Relaxed point defects in MgAl2O4 (R3m)

Each is one defect in a periodic cell, named by the atoms that it adds and removes. Nearby atoms may have rearranged, and its site needn't be the most stable one. Unless it was free, the lattice is the bulk crystal's, which may come from another functional.

N in place of one O atom (Al48Mg24NO95, charge -1), loosely relaxed in r2SCAN:
168
Lattice="8.5743 4.9504 0 8.5743 -4.9504 0 2.8581 -1.6501 -18.7394" pbc="T T T"
Al 9.983 -4.132 -18.713
Al 12.878 -4.135 -18.711
Al 5.715 -1.632 -18.706
Al 11.428 -1.629 -18.712
Al 17.148 -1.631 -18.708
Al 7.13 0.817 -18.705
Al 10.018 0.822 -18.708
Al 12.843 0.817 -18.708
Al 15.731 0.813 -18.707
O 11.431 -4.77 -17.728
O 6.986 -2.569 -17.715
O 10.158 -2.564 -17.727
O 12.705 -2.564 -17.728
O 15.876 -2.563 -17.712
O 5.719 -0.001 -17.741
O 11.43 0.004 -17.744
O 17.145 0 -17.744
O 8.576 0.184 -17.714
O 14.287 0.178 -17.714
O 9.849 2.39 -17.714
O 13.016 2.384 -17.712
Mg 8.575 -1.651 -16.993
Mg 14.287 -1.653 -16.982
Mg 2.859 -1.646 -16.981
Al 11.439 -3.304 -16.397
Al 14.291 1.646 -16.373
Al 8.578 1.652 -16.373
Mg 5.735 -0.01 -15.718
Mg 11.433 0.004 -15.712
Mg 17.145 -0.002 -15.712
O 10.181 -4.037 -15.279
O 12.708 -4.036 -15.283
O 11.445 -1.848 -15.279
O 5.721 -1.854 -15.237
O 17.154 -1.848 -15.237
O 7.325 0.924 -15.237
O 9.836 0.93 -15.243
O 13.036 0.919 -15.237
O 15.546 0.917 -15.243
O 2.868 -1.656 -15.094
O 8.576 -1.652 -15.111
O 14.3 -1.655 -15.095
Al 11.444 -4.969 -14.096
Al 7.167 -2.475 -14.056
Al 9.997 -2.471 -14.098
Al 12.885 -2.476 -14.096
Al 15.719 -2.473 -14.053
Al 8.584 -0.019 -14.056
Al 14.296 -0.015 -14.054
Al 10.02 2.478 -14.054
Al 12.861 2.474 -14.053
O 11.45 -3.309 -13.192
O 10.118 -5.824 -13.079
O 8.59 -3.203 -13.111
O 14.289 -3.196 -13.079
O 4.197 -0.875 -13.08
O 7.27 -0.897 -13.072
O 9.928 -0.887 -13.111
O 12.96 -0.9 -13.078
O 15.624 -0.888 -13.069
O 8.583 1.649 -13.101
O 14.297 1.643 -13.101
O 11.44 1.765 -13.069
Mg 8.584 -4.946 -12.272
Mg 5.748 -0.018 -12.281
Mg 11.433 -0.01 -12.27
Mg 8.651 -1.694 -11.671
Mg 14.284 -1.662 -11.696
Mg 2.865 -1.637 -11.696
Mg 11.444 -3.306 -11.286
Mg 14.286 1.646 -11.11
Mg 8.576 1.658 -11.111
O 11.448 -5.017 -10.292
N 10.008 -2.477 -10.271
O 12.928 -2.456 -10.292
O 4.192 -2.398 -10.344
O 7.225 -2.42 -10.332
O 15.606 -2.429 -10.345
O 8.566 -0.096 -10.335
O 14.281 -0.127 -10.344
O 17.121 -0.052 -10.288
O 5.725 -0.006 -10.294
O 11.463 0.05 -10.286
O 10.109 2.547 -10.344
Al 8.587 -3.284 -9.37
Al 9.991 -0.846 -9.367
Al 4.29 -0.84 -9.335
Al 7.167 -0.836 -9.347
Al 12.877 -0.806 -9.33
Al 15.701 -0.845 -9.343
Al 5.733 1.656 -9.335
Al 11.44 1.676 -9.342
Al 9.995 4.103 -9.329
Mg 11.368 -3.26 -8.717
O 8.521 -1.614 -8.298
O 14.304 -1.64 -8.331
O 11.431 3.286 -8.331
O 4.44 0.738 -8.182
O 10.177 0.733 -8.155
O 15.885 0.724 -8.155
O 9.84 -4.286 -8.131
O 5.699 -1.448 -8.145
O 11.493 -1.423 -8.127
O 6.96 0.742 -8.143
O 12.713 0.76 -8.139
O 8.556 3.46 -8.14
Mg 5.736 -3.285 -7.634
Mg 8.573 1.623 -7.635
Al 5.677 0.022 -7.042
Al 11.441 0.005 -7.036
Al 17.152 -0.008 -7.042
Mg 14.236 -1.666 -6.463
Mg 2.843 -1.593 -6.464
Mg 8.605 -1.669 -6.445
O 8.558 -3.472 -5.683
O 15.833 -0.75 -5.692
O 4.426 -0.738 -5.69
O 7.011 -0.747 -5.689
O 10.142 -0.727 -5.682
O 12.717 -0.723 -5.673
O 5.709 1.485 -5.689
O 11.425 1.519 -5.691
O 9.839 4.201 -5.673
O 5.71 -3.291 -5.519
O 8.564 1.649 -5.518
O 11.425 -3.295 -5.416
Al 9.982 -4.129 -4.681
Al 5.716 -1.608 -4.675
Al 11.426 -1.628 -4.68
Al 4.29 0.822 -4.678
Al 7.108 0.805 -4.675
Al 10.031 0.821 -4.674
Al 12.819 0.825 -4.672
Al 15.735 0.805 -4.673
Al 8.553 3.333 -4.67
O 5.708 0.004 -3.631
O 11.424 0.014 -3.629
O 17.133 0 -3.632
O 7.048 -2.516 -3.466
O 8.562 0.106 -3.467
O 14.286 0.108 -3.466
O 7.225 2.431 -3.469
O 9.909 2.424 -3.464
O 12.939 2.427 -3.47
O 10.06 -2.508 -3.434
O 12.79 -2.508 -3.436
O 2.851 0.077 -3.435
Al 8.558 -1.64 -2.902
Al 14.292 -1.639 -2.901
Al 11.424 3.292 -2.9
Al 5.711 -3.298 -2.258
Al 11.428 -3.298 -2.266
Al 8.569 1.653 -2.257
Mg 8.574 -4.943 -1.692
Mg 5.709 0.004 -1.693
Mg 11.427 -0.004 -1.69
O 6.98 -4.028 -1.1
O 10.165 -4.031 -1.092
O 5.708 -1.835 -1.099
O 11.432 -1.839 -1.091
O 8.562 -1.644 -1.125
O 14.294 -1.642 -1.121
O 4.122 0.921 -1.091
O 7.3 0.925 -1.099
O 9.837 0.92 -1.099
O 13.018 0.917 -1.098
O 8.573 3.119 -1.098
O 11.427 3.293 -1.12

N in place of one O atom (Al48Mg24NO95, charge +1, atomic moments summing to 1.5 μB), loosely relaxed in r2SCAN:
168
Lattice="8.5743 4.9504 0 8.5743 -4.9504 0 2.8581 -1.6501 -18.7394" pbc="T T T"
Al 7.162 -4.13 -18.714
Al 9.99 -4.131 -18.714
Al 12.877 -4.13 -18.716
Al 5.718 -1.63 -18.715
Al 11.434 -1.629 -18.714
Al 17.15 -1.63 -18.715
Al 7.133 0.819 -18.715
Al 10.019 0.82 -18.714
Al 12.848 0.821 -18.715
O 8.576 -4.947 -17.756
O 5.717 0.004 -17.758
O 11.434 0.004 -17.755
O 11.434 -4.766 -17.724
O 4.443 -2.561 -17.725
O 6.991 -2.561 -17.723
O 10.16 -2.562 -17.724
O 12.706 -2.561 -17.724
O 15.876 -2.561 -17.725
O 8.576 0.183 -17.723
O 14.292 0.185 -17.723
O 9.849 2.388 -17.723
Mg 2.859 -1.646 -16.99
Mg 8.576 -1.646 -16.989
Mg 14.291 -1.647 -16.991
Al 5.714 -3.296 -16.391
Al 11.429 -3.294 -16.39
Al 8.574 1.656 -16.391
Mg 5.714 0.006 -15.739
Mg 11.434 0.008 -15.738
Mg 17.145 0.001 -15.739
O 12.687 -4.02 -15.251
O 5.713 -1.842 -15.251
O 7.313 0.932 -15.251
O 6.977 -4.018 -15.245
O 10.166 -4.019 -15.246
O 11.426 -1.839 -15.246
O 17.148 -1.845 -15.246
O 9.831 0.923 -15.244
O 13.034 0.929 -15.247
O 2.854 -1.647 -15.099
O 8.576 -1.645 -15.094
O 14.288 -1.643 -15.101
Al 11.426 -4.962 -14.091
Al 4.276 -2.465 -14.078
Al 7.145 -2.467 -14.09
Al 9.989 -2.463 -14.079
Al 12.871 -2.457 -14.089
Al 15.706 -2.463 -14.078
Al 8.571 0.003 -14.09
Al 14.287 -0.005 -14.077
Al 10.008 2.485 -14.076
O 10.103 -5.827 -13.076
O 5.716 -3.292 -13.11
O 11.425 -3.294 -13.127
O 8.573 -3.168 -13.056
O 14.278 -3.173 -13.077
O 4.175 -0.873 -13.078
O 7.222 -0.864 -13.111
O 9.894 -0.885 -13.051
O 12.959 -0.878 -13.077
O 15.612 -0.879 -13.077
O 8.568 1.653 -13.11
O 11.43 1.774 -13.081
Mg 5.708 0.009 -12.324
Mg 11.437 0.014 -12.308
Mg 17.142 -0.002 -12.313
Mg 8.483 -1.589 -11.786
Mg 14.29 -1.64 -11.724
Mg 11.431 3.292 -11.725
Mg 11.564 -3.396 -11.214
Mg 14.287 1.639 -11.139
Mg 8.58 1.668 -11.139
O 7.286 -2.427 -10.358
O 8.587 -0.123 -10.35
O 11.427 -5.07 -10.329
O 4.21 -2.398 -10.337
O 12.94 -2.411 -10.328
O 15.608 -2.438 -10.341
O 14.297 -0.118 -10.326
O 5.724 -0.003 -10.31
O 11.453 0.049 -10.295
O 17.128 -0.027 -10.296
O 10.11 2.531 -10.329
N 9.947 -2.385 -10.238
Al 7.158 -0.827 -9.359
Al 8.47 -3.385 -9.305
Al 14.292 -3.294 -9.349
Al 15.697 -0.87 -9.349
Al 4.287 -0.83 -9.349
Al 12.877 -0.815 -9.347
Al 10.024 -0.681 -9.313
Al 11.464 1.697 -9.348
Al 10.011 4.106 -9.349
O 8.618 -1.678 -8.372
O 14.284 -1.664 -8.324
O 2.871 -1.638 -8.321
O 9.826 -4.214 -8.173
O 5.75 -1.464 -8.168
O 11.431 -1.442 -8.16
O 4.47 0.723 -8.165
O 7.001 0.71 -8.166
O 12.697 0.738 -8.15
O 8.572 3.496 -8.154
O 15.859 0.709 -8.136
O 10.173 0.766 -8.134
Mg 11.442 -3.3 -7.648
Mg 8.566 1.668 -7.615
Mg 14.278 1.655 -7.612
Al 5.731 -0.005 -7.03
Al 11.445 0.014 -7.015
Al 17.148 -0.011 -7.015
Mg 8.593 -1.654 -6.458
Mg 2.863 -1.647 -6.441
Mg 14.29 -1.649 -6.442
O 8.577 -3.467 -5.714
O 1.287 -0.74 -5.709
O 4.444 -0.745 -5.713
O 7.017 -0.747 -5.714
O 10.154 -0.737 -5.71
O 12.72 -0.736 -5.704
O 15.865 -0.742 -5.703
O 5.726 1.481 -5.713
O 11.438 1.487 -5.7
O 5.72 -3.299 -5.536
O 11.438 -3.299 -5.547
O 8.578 1.654 -5.537
Al 7.175 -4.138 -4.666
Al 9.983 -4.137 -4.671
Al 5.726 -1.619 -4.669
Al 11.437 -1.62 -4.669
Al 4.32 0.809 -4.676
Al 7.126 0.809 -4.671
Al 10.032 0.813 -4.664
Al 12.84 0.813 -4.659
Al 8.577 3.332 -4.662
O 8.58 -4.945 -3.642
O 5.724 0 -3.646
O 11.434 0 -3.64
O 4.375 -2.52 -3.489
O 7.068 -2.522 -3.491
O 10.091 -2.522 -3.495
O 12.784 -2.524 -3.496
O 2.864 0.097 -3.496
O 8.579 0.098 -3.491
O 14.294 0.098 -3.489
O 7.232 2.428 -3.491
O 9.923 2.431 -3.489
Al 2.862 -1.648 -2.908
Al 8.579 -1.648 -2.91
Al 14.294 -1.649 -2.909
Al 5.719 -3.297 -2.256
Al 11.437 -3.299 -2.259
Al 8.576 1.653 -2.255
Mg 8.577 -4.947 -1.686
Mg 5.719 0.003 -1.688
Mg 11.435 0.003 -1.684
O 6.985 -4.028 -1.111
O 10.169 -4.028 -1.114
O 5.719 -1.835 -1.111
O 11.435 -1.836 -1.113
O 2.861 -1.647 -1.138
O 8.577 -1.647 -1.139
O 14.292 -1.648 -1.138
O 4.128 0.921 -1.113
O 7.309 0.922 -1.111
O 9.843 0.923 -1.111
O 13.026 0.923 -1.111
O 8.576 3.116 -1.111

N in place of one O atom (Al48Mg24NO95, atomic moments summing to 0.7 μB), loosely relaxed in r2SCAN:
168
Lattice="8.5743 4.9504 0 8.5743 -4.9504 0 2.8581 -1.6501 -18.7394" pbc="T T T"
Al 7.162 -4.131 -18.711
Al 9.989 -4.131 -18.713
Al 12.879 -4.131 -18.714
Al 5.717 -1.629 -18.713
Al 11.434 -1.628 -18.712
Al 17.15 -1.628 -18.712
Al 7.132 0.82 -18.713
Al 10.02 0.82 -18.712
Al 12.846 0.82 -18.712
O 8.575 -4.947 -17.752
O 5.719 0.003 -17.755
O 11.433 0.004 -17.752
O 11.435 -4.77 -17.73
O 4.442 -2.561 -17.725
O 6.991 -2.562 -17.726
O 10.161 -2.562 -17.729
O 12.71 -2.561 -17.729
O 15.876 -2.56 -17.726
O 8.576 0.184 -17.726
O 14.29 0.182 -17.726
O 9.85 2.391 -17.726
Mg 2.859 -1.646 -16.983
Mg 8.577 -1.647 -16.991
Mg 14.291 -1.647 -16.984
Al 5.714 -3.299 -16.384
Al 11.436 -3.299 -16.39
Al 8.576 1.658 -16.384
Mg 8.573 -4.947 -15.72
Mg 5.723 0.001 -15.725
Mg 11.433 0.005 -15.719
O 6.973 -4.023 -15.252
O 10.177 -4.024 -15.261
O 12.697 -4.026 -15.265
O 5.716 -1.847 -15.252
O 11.436 -1.845 -15.261
O 7.319 0.93 -15.252
O 9.833 0.929 -15.252
O 17.151 -1.843 -15.248
O 13.034 0.926 -15.248
O 2.86 -1.651 -15.096
O 8.575 -1.646 -15.107
O 14.295 -1.645 -15.097
Al 11.436 -4.962 -14.083
Al 4.28 -2.471 -14.067
Al 7.154 -2.469 -14.082
Al 9.997 -2.467 -14.081
Al 12.877 -2.466 -14.083
Al 15.715 -2.464 -14.068
Al 8.577 -0.004 -14.082
Al 14.292 -0.008 -14.066
Al 10.014 2.483 -14.067
O 10.108 -5.828 -13.081
O 5.72 -3.297 -13.11
O 11.443 -3.301 -13.147
O 8.575 -3.178 -13.089
O 14.291 -3.181 -13.082
O 4.188 -0.879 -13.083
O 7.242 -0.876 -13.099
O 9.902 -0.879 -13.09
O 12.962 -0.883 -13.08
O 15.625 -0.877 -13.077
O 8.575 1.652 -13.111
O 11.433 1.765 -13.078
Mg 8.583 -4.939 -12.286
Mg 5.721 0.002 -12.306
Mg 11.431 -0.006 -12.287
Mg 8.547 -1.629 -11.753
Mg 2.862 -1.652 -11.716
Mg 14.298 -1.646 -11.715
Mg 11.499 -3.336 -11.199
Mg 14.292 1.647 -11.128
Mg 8.581 1.658 -11.128
O 7.259 -2.414 -10.351
O 8.581 -0.121 -10.351
O 11.439 -5.067 -10.338
O 4.2 -2.407 -10.337
N 9.957 -2.443 -10.305
O 12.968 -2.417 -10.339
O 15.62 -2.426 -10.337
O 14.295 -0.115 -10.334
O 5.723 0 -10.305
O 11.451 0.033 -10.287
O 17.134 -0.026 -10.287
O 10.109 2.534 -10.335
Al 14.293 -3.288 -9.357
Al 1.439 -0.83 -9.357
Al 4.281 -0.827 -9.357
Al 7.161 -0.829 -9.35
Al 12.873 -0.826 -9.358
Al 15.709 -0.842 -9.353
Al 11.447 1.675 -9.354
Al 8.551 -3.297 -9.334
Al 9.992 -0.798 -9.335
O 2.861 -1.645 -8.333
O 8.537 -1.624 -8.303
O 14.292 -1.649 -8.332
O 5.713 -1.453 -8.16
O 4.455 0.732 -8.158
O 6.977 0.735 -8.159
O 9.838 -4.225 -8.148
O 11.44 -1.449 -8.148
O 10.172 0.737 -8.148
O 12.701 0.738 -8.145
O 15.883 0.729 -8.148
O 8.573 3.488 -8.145
Mg 5.718 -3.291 -7.65
Mg 11.434 -3.297 -7.668
Mg 8.572 1.649 -7.65
Al 5.717 0.004 -7.043
Al 11.439 0.01 -7.035
Al 17.147 -0.005 -7.037
Mg 2.856 -1.645 -6.459
Mg 14.29 -1.645 -6.459
Mg 8.574 -1.646 -6.44
O 8.574 -3.463 -5.699
O 1.287 -0.743 -5.698
O 4.428 -0.74 -5.704
O 7.001 -0.738 -5.699
O 10.147 -0.737 -5.699
O 12.723 -0.737 -5.699
O 15.861 -0.74 -5.699
O 5.716 1.492 -5.704
O 11.433 1.493 -5.7
O 5.716 -3.295 -5.535
O 11.434 -3.296 -5.537
O 8.574 1.652 -5.534
Al 7.172 -4.137 -4.674
Al 9.978 -4.138 -4.676
Al 5.715 -1.613 -4.675
Al 11.435 -1.614 -4.676
Al 4.314 0.813 -4.679
Al 7.117 0.814 -4.675
Al 10.032 0.814 -4.673
Al 12.834 0.815 -4.673
Al 8.574 3.334 -4.672
O 8.574 -4.947 -3.637
O 5.715 0.005 -3.638
O 11.433 0.005 -3.636
O 4.372 -2.519 -3.486
O 7.062 -2.519 -3.486
O 10.089 -2.52 -3.487
O 12.778 -2.52 -3.488
O 2.859 0.101 -3.488
O 8.575 0.1 -3.486
O 14.291 0.102 -3.486
O 7.229 2.43 -3.486
O 9.92 2.43 -3.485
Al 2.858 -1.646 -2.911
Al 8.576 -1.647 -2.912
Al 14.29 -1.646 -2.912
Al 5.716 -3.296 -2.26
Al 11.434 -3.297 -2.26
Al 8.575 1.654 -2.259
Mg 8.575 -4.946 -1.686
Mg 5.718 0.004 -1.688
Mg 11.433 0.004 -1.685
O 6.983 -4.027 -1.11
O 10.168 -4.029 -1.111
O 5.717 -1.835 -1.109
O 11.435 -1.835 -1.11
O 2.859 -1.647 -1.138
O 8.576 -1.647 -1.14
O 14.291 -1.646 -1.139
O 4.127 0.922 -1.11
O 7.309 0.923 -1.109
O 9.841 0.923 -1.109
O 13.025 0.923 -1.109
O 8.575 3.116 -1.109
